Relaxed surfaces of C3BaF (P-3m1)

Miller indices refer to the conventional cell with roughly a = 4.3 Å, c = 8.8 Å. A slab's termination, or an adsorbate's site, needn't be the most stable one. Unless it was free, the lattice is the bulk crystal's, which may come from another functional.

A (0001) slab (4 Ba, 12 C and 4 F atoms), relaxed in r2SCAN:
20
Lattice="4.3352 0 0 -2.1676 3.7544 0 0 0 31.6867" pbc="T T F"
F 0 2.503 8.024
Ba 2.168 1.251 8.867
C -0.723 1.252 11.432
C 0.723 1.252 11.432
C -1.444 2.502 11.432
C 1.444 2.502 11.432
C -0.722 3.754 11.432
C 0.722 3.754 11.432
Ba 0 2.503 14.022
F 2.168 1.251 14.958
F 0 2.503 16.729
Ba 2.168 1.251 17.664
C 1.446 0 20.254
C 2.889 0 20.254
C 0.723 1.252 20.254
C 3.612 1.252 20.254
C 1.445 2.502 20.254
C 2.89 2.502 20.254
Ba 0 2.503 22.819
F 2.168 1.251 23.662

A (11-23) slab (12 Ba, 36 C and 12 F atoms), relaxed in r2SCAN with the first 24 atoms held:
60
Lattice="7.5088 0 0 3.7544 10.9644 0 0 0 26.0384" pbc="T T F"
C 2.502 6.251 11.156
C 5.007 6.251 11.156
C 7.509 6.25 11.157
F 2.503 1.695 11.39
Ba 10.012 9.194 11.53
Ba 5.006 2.45 11.947
F 5.006 9.949 12.086
C 2.502 5.393 12.321
C 5.007 5.393 12.321
C 7.509 5.394 12.32
C 3.754 4.965 12.903
C 6.257 4.965 12.902
C 8.761 4.965 12.902
F 6.257 0.409 13.136
Ba 6.257 7.909 13.275
Ba 1.251 1.164 13.692
F 8.76 8.664 13.832
C 3.754 4.109 14.065
C 6.257 4.108 14.066
C 8.761 4.108 14.066
C 2.502 3.68 14.647
C 5.007 3.68 14.647
C 7.509 3.679 14.648
F 6.257 10.088 14.881
Ba 10.036 10.4 7.903
Ba 4.912 5.346 8.295
F 3.026 3.783 8.522
C 10.01 8.048 8.923
F 0.51 1.113 8.963
C 4.99 8.225 9.021
C 7.528 8.227 9.04
C 3.754 7.641 9.491
C 8.752 7.603 9.459
C 6.261 7.723 9.534
F 6.047 3.521 9.718
Ba 6.247 10.61 9.683
Ba 8.605 3.573 10.039
F 5.117 0.223 10.164
C 3.758 6.688 10.602
C 6.256 6.69 10.59
C 8.757 6.662 10.581
Ba 2.529 6.664 15.128
F 5.072 6.895 15.36
C 4.995 2.786 15.778
C 7.504 2.824 15.806
C 2.504 2.862 15.83
C 6.244 2.353 16.331
C 1.256 2.421 16.376
C 3.749 2.39 16.371
F 7.827 7.117 16.386
Ba 8.313 9.824 16.353
Ba 6.241 5.253 16.841
F 3.016 8.457 16.926
C 1.253 1.361 17.372
C 3.747 1.386 17.44
C 6.235 1.413 17.445
C 2.5 0.758 17.791
C 7.5 0.91 17.873
C 5.002 0.891 17.958
Ba 4.563 9.667 18.622

A (12-31) slab (16 Ba, 48 C and 16 F atoms), relaxed in r2SCAN with the first 30 atoms held:
80
Lattice="9.8349 0 0 4.7774 10.4276 0 0 0 27.0101" pbc="T T F"
C 2.548 3.037 11.638
C 4.14 6.513 11.637
F 8.578 3.279 11.73
Ba 8.464 0.628 12.048
C 1.592 0.772 12.103
C 3.185 4.248 12.105
Ba 6.148 4.393 12.16
F 6.034 1.741 12.478
C 2.23 1.983 12.57
C 5.415 8.935 12.571
C 4.459 6.668 13.039
C 6.051 10.144 13.038
F 10.489 6.91 13.131
Ba 10.375 4.258 13.449
C 3.503 4.403 13.504
C 5.096 7.879 13.506
Ba 8.059 8.023 13.561
F 7.945 5.372 13.879
C 2.548 2.138 13.972
C 4.141 5.613 13.972
C 3.185 3.346 14.439
C 6.37 10.298 14.44
F 7.622 0.113 14.532
C 2.23 1.081 14.907
Ba 12.286 7.889 14.85
C 5.414 8.033 14.905
Ba 5.193 1.226 14.962
F 9.856 9.002 15.28
C 4.459 5.768 15.373
C 6.052 9.244 15.373
Ba 2.538 2.17 7.259
F 9.384 6.851 8.217
Ba 11.549 8.555 8.171
F 8.494 10.403 8.243
C 9.61 0.652 8.263
C 4.266 8.566 8.437
C 10.279 1.786 8.682
C 3.323 6.295 8.874
C 4.748 9.797 8.942
Ba 7.141 7.889 8.978
C 2.499 3.953 9.297
Ba 9.606 4.472 9.314
C 4.083 7.434 9.335
C 1.348 1.769 9.844
C 3.122 5.19 9.764
C 2.16 2.934 10.24
F 7.328 5.593 10.197
C 5.336 9.868 10.276
F 11.396 10.096 10.384
Ba 4.291 0.704 10.629
C 1.221 0.639 10.728
C 4.461 7.566 10.729
F 8.413 8.735 11.097
C 3.485 5.323 11.177
C 5.097 8.767 11.184
C 3.502 3.515 15.826
C 5.114 6.959 15.833
F 10.022 3.546 15.913
C 2.601 1.215 16.282
C 4.138 4.715 16.281
Ba 9.366 1.15 16.382
F 7.038 2.186 16.626
C 3.263 2.413 16.735
F 11.106 6.688 16.813
C 6.439 9.347 16.77
C 2.474 0.085 17.166
C 5.478 7.091 17.246
C 4.516 4.847 17.675
Ba 8.829 7.81 17.696
C 6.1 8.328 17.713
Ba 11.293 4.392 18.032
C 3.851 2.484 18.068
C 5.276 5.986 18.136
C 3.378 0.068 18.328
C 4.333 3.716 18.573
C 4.047 1.202 18.747
F 9.94 1.878 18.767
Ba 6.885 3.726 18.839
F 9.05 5.43 18.794
Ba 6.061 10.111 19.751

A (10-11) slab (8 Ba, 24 C and 8 F atoms), relaxed in r2SCAN:
40
Lattice="4.3352 0 0 2.1676 9.5931 0 0 0 28.7429" pbc="T T F"
Ba 2.168 2.045 7.692
C 3.648 9.295 8.587
C 5.023 9.295 8.587
F 2.168 4.403 8.985
F 4.335 2.609 9.123
C 2.888 8.32 9.32
C 5.782 8.32 9.32
Ba 4.335 4.945 10.143
C 3.613 7.762 10.439
C 5.057 7.762 10.439
Ba 4.335 0.8 11.003
C 2.885 7.239 11.568
C 5.785 7.239 11.568
F 4.335 3.196 12.283
C 3.617 6.666 12.665
C 5.053 6.666 12.665
F 2.168 0.84 12.852
C 1.447 6.175 13.806
C 2.888 6.175 13.806
Ba 2.168 3.245 13.945
Ba 4.335 8.595 14.798
C 3.615 5.664 14.937
C 5.056 5.664 14.937
F 2.168 1.406 15.891
C 1.449 5.173 16.078
C 2.886 5.173 16.078
F 2.168 8.643 16.46
C 3.618 4.601 17.175
C 5.053 4.601 17.175
Ba 4.335 1.446 17.739
C 1.446 4.078 18.304
C 2.89 4.078 18.304
Ba 2.168 6.894 18.6
C 3.615 3.519 19.423
C 5.056 3.519 19.423
F 2.168 9.23 19.62
F 4.335 7.436 19.758
C 1.48 2.545 20.156
C 2.855 2.545 20.156
Ba 2.168 0.201 21.051

A (21-34) slab (18 Ba, 54 C and 18 F atoms), relaxed in r2SCAN with the first 36 atoms held:
90
Lattice="11.4699 0 0 4.9157 10.4953 0 0 0 26.5242" pbc="T T F"
C 6.28 7.17 11.272
C 10.104 7.169 11.273
Ba 12.289 3.966 11.463
Ba 6.554 10.117 11.481
C 8.74 6.914 11.67
C 12.563 6.913 11.671
F 5.735 2.666 11.751
C 3.55 6.658 12.068
C 11.197 6.657 12.069
F 4.096 0.155 12.386
C 6.007 6.402 12.467
C 13.654 6.402 12.466
Ba 8.193 3.199 12.656
Ba 13.928 9.349 12.674
F 1.639 1.899 12.945
C 4.643 6.146 12.864
C 8.467 6.146 12.865
C 7.1 5.89 13.263
C 10.924 5.891 13.261
F 4.916 9.882 13.579
C 9.558 5.635 13.659
C 13.381 5.635 13.66
Ba 4.096 2.432 13.85
Ba 9.831 8.582 13.868
F 9.012 1.131 14.138
C 4.37 5.379 14.058
C 12.017 5.379 14.058
C 3.004 5.123 14.456
C 6.828 5.124 14.455
F 12.289 9.115 14.773
C 5.461 4.868 14.853
C 9.284 4.867 14.854
Ba 11.47 1.664 15.043
Ba 5.735 7.815 15.062
C 7.921 4.612 15.251
C 11.744 4.611 15.252
Ba 3.303 0.189 7.449
C 10.332 9.262 8.239
C 13.141 9.529 8.358
C 11.808 8.963 8.62
C 15.75 9.281 8.718
Ba 9.815 1.242 8.816
C 6.826 8.88 8.916
F 7.105 4.153 8.979
Ba 9.01 5.723 8.954
C 14.341 8.891 9.007
F 4.292 1.95 9.06
C 5.41 8.589 9.306
C 9.475 8.584 9.282
C 7.937 8.326 9.64
F 2.427 4.257 9.658
C 11.739 8.111 9.749
Ba 4.821 4.565 9.973
C 14.169 7.904 10.064
C 10.4 7.969 10.176
Ba 5.942 0.502 10.342
F 11.8 1.58 10.441
F 9.793 3.757 10.422
C 12.846 7.611 10.47
C 5.178 7.673 10.454
C 3.818 7.408 10.843
C 7.671 7.47 10.859
F 8.423 0.965 11.19
F 4.685 0.32 15.334
C 10.353 4.312 15.665
C 2.736 4.373 15.681
C 12.846 4.108 16.07
C 5.178 4.17 16.054
F 8.231 8.024 16.102
F 6.224 10.201 16.084
Ba 7.167 0.783 16.182
C 7.624 3.812 16.348
C 3.855 3.877 16.46
Ba 13.203 7.216 16.551
C 6.285 3.67 16.775
C 10.087 3.455 16.884
F 4.127 7.524 16.866
C 8.549 3.197 17.242
C 12.614 3.192 17.218
C 3.683 2.89 17.518
F 10.919 7.628 17.546
F 13.732 9.831 17.464
C 11.198 2.901 17.608
Ba 9.014 6.058 17.57
Ba 3.294 0.044 17.708
C 2.274 2.5 17.806
C 6.216 2.818 17.904
C 4.883 2.252 18.166
C 7.692 2.519 18.285
Ba 9.805 1.097 19.075

A (01-12) slab (8 Ba, 24 C and 8 F atoms), relaxed in r2SCAN:
40
Lattice="4.3352 0 0 0 11.5894 0 0 0 26.2872" pbc="T T F"
C 1.503 1.498 8.103
C 2.833 1.498 8.103
Ba 0 4.822 8.098
F 2.168 6.204 8.433
C 0.713 2.274 9.025
C 3.622 2.274 9.025
F 2.168 9.592 9.278
Ba 0 10.992 9.305
C 1.448 3.128 9.942
C 2.888 3.128 9.942
Ba 2.168 7.525 10.837
C 0.722 3.979 10.855
C 3.613 3.979 10.855
F 0 9.009 11.315
C 1.446 4.81 11.777
C 2.889 4.81 11.777
F 0 0.499 11.959
Ba 2.168 2.03 12.555
C 0.723 5.658 12.693
C 3.612 5.658 12.693
C 1.444 6.505 13.594
C 2.891 6.505 13.594
Ba 0 10.133 13.732
F 2.168 0.074 14.328
C 0.721 7.352 14.51
C 3.614 7.352 14.51
F 2.168 3.153 14.972
C 1.446 8.184 15.432
C 2.89 8.184 15.432
Ba 0 4.637 15.45
C 0.72 9.034 16.345
C 3.615 9.034 16.345
Ba 2.168 1.171 16.983
F 0 2.571 17.01
C 1.455 9.888 17.262
C 2.88 9.888 17.262
F 0 5.958 17.854
Ba 2.168 7.34 18.189
C 0.665 10.664 18.184
C 3.67 10.664 18.184

A (11-22) slab (12 Ba, 36 C and 12 F atoms), relaxed in r2SCAN with the first 20 atoms held:
60
Lattice="7.5088 0 0 0 9.8349 0 0 0 26.6942" pbc="T T F"
F 2.503 2.845 11.791
C 0 6.65 12.049
C 2.502 6.65 12.05
C 5.007 6.65 12.05
Ba 5.006 3.687 12.205
Ba 6.257 9.295 12.544
C 1.252 6.332 12.698
C 3.754 6.331 12.699
C 6.257 6.332 12.698
F 1.251 0.302 12.957
F 6.257 1.89 13.737
C 1.252 5.694 13.996
C 3.754 5.695 13.995
C 6.257 5.694 13.996
Ba 1.251 2.731 14.15
Ba 2.503 8.339 14.489
C 0 5.376 14.645
C 2.502 5.376 14.644
C 5.007 5.376 14.644
F 5.006 9.181 14.903
Ba 6.741 0.863 7.382
Ba 4.909 5.908 8.013
C 7.505 8.48 8.189
C 2.495 8.668 8.204
C 5.027 8.764 8.275
F 3.026 4.407 8.533
C 1.268 8.201 8.794
C 3.755 8.363 8.84
C 6.264 8.303 8.881
F 0.581 2.071 9.347
F 6.041 4.357 9.792
Ba 1.12 4.523 10.079
C 1.262 7.593 10.122
C 3.756 7.612 10.119
C 6.256 7.594 10.145
Ba 2.496 0.638 10.335
C 0.006 7.273 10.762
C 2.507 7.297 10.761
C 5.004 7.279 10.758
F 4.82 1.179 11.341
F 2.689 1.012 15.353
C 2.505 4.747 15.936
C 5.002 4.729 15.933
C 7.503 4.753 15.932
Ba 5.013 1.554 16.36
C 1.253 4.432 16.549
C 3.753 4.414 16.575
C 6.247 4.433 16.572
Ba 6.389 7.503 16.615
F 1.468 7.669 16.902
F 6.928 0.12 17.348
C 1.245 3.723 17.813
C 3.754 3.663 17.854
C 6.24 3.825 17.9
F 4.483 7.619 18.161
C 2.482 3.262 18.419
C 5.014 3.358 18.49
C 0.003 3.546 18.505
Ba 2.6 6.118 18.681
Ba 0.768 1.328 19.312

A (12-31) slab (16 Ba, 48 C and 16 F atoms), relaxed in r2SCAN with the first 30 atoms held:
80
Lattice="9.8349 0 0 4.7774 10.4276 0 0 0 27.1198" pbc="T T F"
C 2.229 2.883 11.692
C 5.414 9.835 11.692
F 11.444 10.077 11.785
Ba 11.331 7.425 12.103
C 1.274 0.618 12.16
Ba 4.237 0.762 12.215
C 4.459 7.57 12.158
F 8.901 8.538 12.533
C 3.504 5.305 12.626
C 5.096 8.78 12.625
C 2.548 3.037 13.093
C 4.14 6.513 13.093
F 8.578 3.279 13.186
Ba 8.464 0.628 13.504
C 1.592 0.772 13.559
C 3.185 4.248 13.561
Ba 6.148 4.393 13.616
F 6.034 1.741 13.934
C 2.23 1.983 14.026
C 5.415 8.935 14.027
C 4.459 6.668 14.495
C 6.051 10.144 14.494
F 10.489 6.91 14.587
Ba 10.375 4.258 14.905
C 3.503 4.403 14.96
C 5.096 7.879 14.962
Ba 8.059 8.023 15.017
F 7.945 5.372 15.335
C 2.548 2.138 15.428
C 4.141 5.613 15.427
Ba 10.509 6.297 7.06
Ba 8.855 0.812 7.556
C 12.63 7.45 8.262
C 12.096 4.972 8.528
C 13.393 8.559 8.622
F 7.381 2.774 8.667
C 1.427 2.618 8.911
F 8.717 6.266 8.897
C 2.859 6.182 9.007
Ba 5.077 3.933 9.208
C 0.663 0.295 9.39
C 2.072 3.822 9.377
C 1.26 1.53 9.835
C 4.299 8.537 9.861
C 3.459 6.234 10.323
C 5.072 9.715 10.297
Ba 9.056 3.868 10.423
Ba 7.292 7.536 10.647
C 2.502 3.952 10.778
C 4.127 7.434 10.762
F 6.669 5.137 10.896
C 1.57 1.692 11.247
C 3.174 5.144 11.234
F 5.473 2.728 11.299
F 9.259 5.981 11.778
F 10.13 9.467 15.342
F 9.139 2.292 15.82
C 3.207 3.328 15.873
C 6.381 10.304 15.886
F 12.721 10.311 16.223
C 2.276 1.068 16.342
C 5.428 8.015 16.358
Ba 12.098 7.912 16.473
Ba 5.556 1.153 16.697
C 4.483 5.734 16.823
C 6.096 9.214 16.797
C 3.518 3.491 17.284
C 5.256 6.912 17.259
C 2.705 1.198 17.743
C 4.114 4.726 17.73
Ba 9.535 1.088 17.912
C 6.696 9.266 18.112
C 3.35 2.403 18.208
F 10.673 9.182 18.223
F 7.231 2.246 18.452
C 5.997 6.889 18.498
C 2.516 0.049 18.592
C 6.76 7.998 18.858
Ba 5.758 4.209 19.564
Ba 8.881 9.151 20.06

A (01-13) slab (10 Ba, 30 C and 10 F atoms), relaxed in r2SCAN:
50
Lattice="4.3352 0 0 -2.1676 14.3106 0 0 0 27.5995" pbc="T T F"
Ba 2.168 2.255 7.924
F 0 3.738 8.033
C -1.5 13.266 8.606
C 1.5 13.266 8.606
C -0.715 14.238 9.322
C 0.715 14.238 9.322
C 0.719 0.94 10.062
C 3.616 0.94 10.062
Ba 0 5.343 10.18
Ba 0 11.468 10.173
F 2.168 6.754 10.265
F 2.168 10.104 10.45
C 1.446 1.935 10.811
C 2.889 1.935 10.811
C 0.72 2.913 11.579
C 3.615 2.913 11.579
C 1.445 3.906 12.329
C 2.89 3.906 12.329
Ba 2.168 8.401 12.374
F 0 9.939 12.589
F 0 13.059 12.599
Ba 0 0.336 12.865
C -0.723 4.912 13.057
C 0.723 4.912 13.057
C 1.446 5.91 13.8
C 2.889 5.91 13.8
C -0.723 6.908 14.542
C 0.723 6.908 14.542
Ba 0 11.483 14.734
F 0 1.881 15.01
F 2.168 13.071 15
Ba 2.168 3.419 15.226
C 1.445 7.913 15.27
C 2.89 7.913 15.27
C -0.72 8.907 16.021
C 0.72 8.907 16.021
C -1.446 9.885 16.788
C 1.446 9.885 16.788
F 2.168 1.716 17.15
F 2.168 5.066 17.335
Ba 0 0.351 17.427
Ba 0 6.476 17.42
C -0.719 10.88 17.538
C 0.719 10.88 17.538
C -1.453 11.893 18.278
C 1.453 11.893 18.278
C -0.668 12.864 18.994
C 0.668 12.864 18.994
F 0 8.081 19.566
Ba 2.168 9.564 19.675

A (01-11) slab (8 Ba, 24 C and 8 F atoms), relaxed in r2SCAN:
40
Lattice="4.3352 0 0 -2.1676 9.5931 0 0 0 28.4695" pbc="T T F"
F 0 6.423 8.037
C 1.501 0.573 8.168
C 2.834 0.573 8.168
Ba 2.168 7.832 8.554
Ba 0 4.063 9.034
C 0.712 1.211 9.192
C 3.623 1.211 9.192
F 2.168 5.291 9.893
C 1.446 1.826 10.286
C 2.889 1.826 10.286
F 2.168 8.127 11.333
C 0.721 2.352 11.418
C 3.614 2.352 11.418
Ba 0 9.497 12.325
C 1.446 2.862 12.551
C 2.889 2.862 12.551
Ba 2.168 5.74 12.564
F 0 7.099 13.437
C -0.724 3.411 13.672
C 0.724 3.411 13.672
C 1.444 3.936 14.797
C 2.891 3.936 14.797
F 2.168 0.248 15.033
Ba 0 1.606 15.906
C -0.722 4.485 15.918
C 0.722 4.485 15.918
Ba 0 7.443 16.145
C 1.446 4.995 17.052
C 2.889 4.995 17.052
F 2.168 8.813 17.136
C -0.721 5.521 18.184
C 0.721 5.521 18.184
F 0 2.056 18.577
C 1.456 6.136 19.278
C 2.88 6.136 19.278
Ba 2.168 3.284 19.435
Ba 2.168 9.108 19.916
C -0.667 6.774 20.302
C 0.667 6.774 20.302
F 2.168 0.924 20.433

A (12-34) slab (18 Ba, 54 C and 18 F atoms), relaxed in r2SCAN with the first 33 atoms held:
90
Lattice="11.4699 0 0 -4.9157 10.4953 0 0 0 26.5416" pbc="T T F"
C 0.274 2.814 11.481
C 7.921 2.814 11.48
Ba 3.277 10.362 11.688
F 0.819 9.317 11.798
C -1.093 3.07 11.879
C 2.731 3.069 11.877
F 7.374 7.318 11.959
Ba 4.916 6.273 12.068
C 1.365 3.325 12.276
C 5.188 3.326 12.276
C 3.824 3.581 12.674
C 7.647 3.582 12.674
Ba 4.096 0.634 12.882
F -3.277 10.085 12.991
C -1.365 3.837 13.071
C 6.281 3.838 13.072
F 3.277 8.085 13.152
Ba 0.819 7.04 13.262
C 1.092 4.093 13.47
C 8.738 4.093 13.469
C -0.272 4.349 13.867
C 3.551 4.349 13.868
Ba 0 1.402 14.075
F 9.012 0.357 14.185
C 2.185 4.605 14.266
C 6.008 4.604 14.265
F -0.819 8.853 14.346
Ba -3.277 7.808 14.455
C 4.642 4.86 14.663
C 8.465 4.861 14.663
C -0.546 5.117 15.062
C 7.101 5.116 15.061
Ba 7.374 2.169 15.269
Ba 4.12 9.487 7.891
C 1.056 0.295 8.165
Ba 5.986 3.632 8.286
C -0.226 0.64 8.431
F 2.123 7.196 8.42
C 3.57 0.524 8.47
C 2.233 0.941 8.729
C 6.034 0.762 8.879
F 7.636 5.35 8.867
Ba 0.06 8.721 9.036
C 8.469 1.232 9.14
C 4.653 1.122 9.196
C -0.549 1.588 9.471
Ba 1.946 4.83 9.505
C 7.106 1.424 9.565
F 4.438 5.257 9.631
C 1.917 1.816 9.867
C 9.536 1.835 9.866
C 0.545 2.076 10.269
C 4.373 2.052 10.298
F 4.834 8.639 10.417
Ba -4.055 9.46 10.508
F -1.867 8.13 10.616
C 3.007 2.303 10.682
C 6.823 2.3 10.706
F 0.242 6.212 10.74
Ba -2.371 5.598 10.838
C 5.462 2.558 11.083
C 9.287 2.575 11.082
F 4.72 1.628 15.191
C -1.913 5.35 15.472
C 1.917 5.369 15.454
F 6.658 9.803 15.471
C 0.561 5.617 15.832
C 4.369 5.655 15.829
C 3.013 5.905 16.23
C 6.834 5.844 16.269
Ba 4.072 9.236 16.326
F 6.774 0.008 16.646
F 0.988 2.236 16.567
C 5.46 6.119 16.631
C -2.155 6.197 16.641
F 9.597 1.65 16.768
Ba 3.409 3.034 16.786
C 0.3 6.399 17.029
C 7.905 6.518 16.961
C -1.081 6.712 17.406
C 2.736 6.624 17.467
C 7.531 7.735 17.627
Ba -0.844 3.871 17.697
C 5.151 7.041 17.706
C 1.362 6.86 17.858
C 6.209 8.006 17.945
Ba -0.057 9.123 17.974
Ba -4.118 10.368 17.99
C 3.819 7.273 18.142
F 3.251 0.86 18.173

A (11-23) slab (12 Ba, 36 C and 12 F atoms), relaxed in r2SCAN with the first 22 atoms held:
60
Lattice="7.5088 0 0 3.7544 10.9644 0 0 0 26.1316" pbc="T T F"
F 6.257 2.98 11.251
Ba 6.257 10.48 11.39
Ba 8.76 3.736 11.807
F 5.006 0.271 11.947
C 3.754 6.68 12.18
C 6.257 6.679 12.181
C 8.761 6.679 12.181
C 2.502 6.251 12.762
C 5.007 6.251 12.762
C 7.509 6.25 12.763
F 2.503 1.695 12.996
Ba 10.012 9.194 13.136
Ba 5.006 2.45 13.552
F 5.006 9.949 13.692
C 2.502 5.393 13.926
C 5.007 5.393 13.926
C 7.509 5.394 13.925
C 3.754 4.965 14.508
C 6.257 4.965 14.507
C 8.761 4.965 14.507
F 6.257 0.409 14.741
Ba 6.257 7.909 14.881
Ba 2.37 0.765 7.784
Ba 8.722 6.695 8.081
C 6.259 9.336 8.791
C 3.78 9.51 8.911
C 8.75 9.485 8.874
F 4.082 2.332 9.048
C 5 8.869 9.312
C 7.509 8.906 9.34
C 10.019 8.985 9.388
Ba 6.197 0.92 9.539
F 2.213 4.863 9.543
Ba 4.733 4.769 9.97
F 1.288 1.47 10.082
C 5.001 7.902 10.412
C 7.511 7.929 10.434
C 10.011 7.956 10.441
C 3.755 7.507 10.999
C 6.253 7.471 10.974
C 8.764 7.525 11.01
F 8.688 8.348 15.172
F 3.85 8.11 15.531
C 8.755 4.064 15.63
C 3.753 4.123 15.676
C 6.264 4.125 15.677
C 2.495 3.629 16.178
C 7.507 3.617 16.184
C 5.013 3.686 16.226
Ba 3.953 10.612 16.672
Ba 9.793 6.724 16.757
F 6.309 9.289 17.115
C 7.505 2.547 17.189
C 2.495 2.581 17.19
C 5.008 2.584 17.179
C 1.259 1.985 17.626
C 3.754 2.049 17.612
C 6.24 1.951 17.587
F 9.796 8.947 18.016
Ba 7.891 10.676 18.603
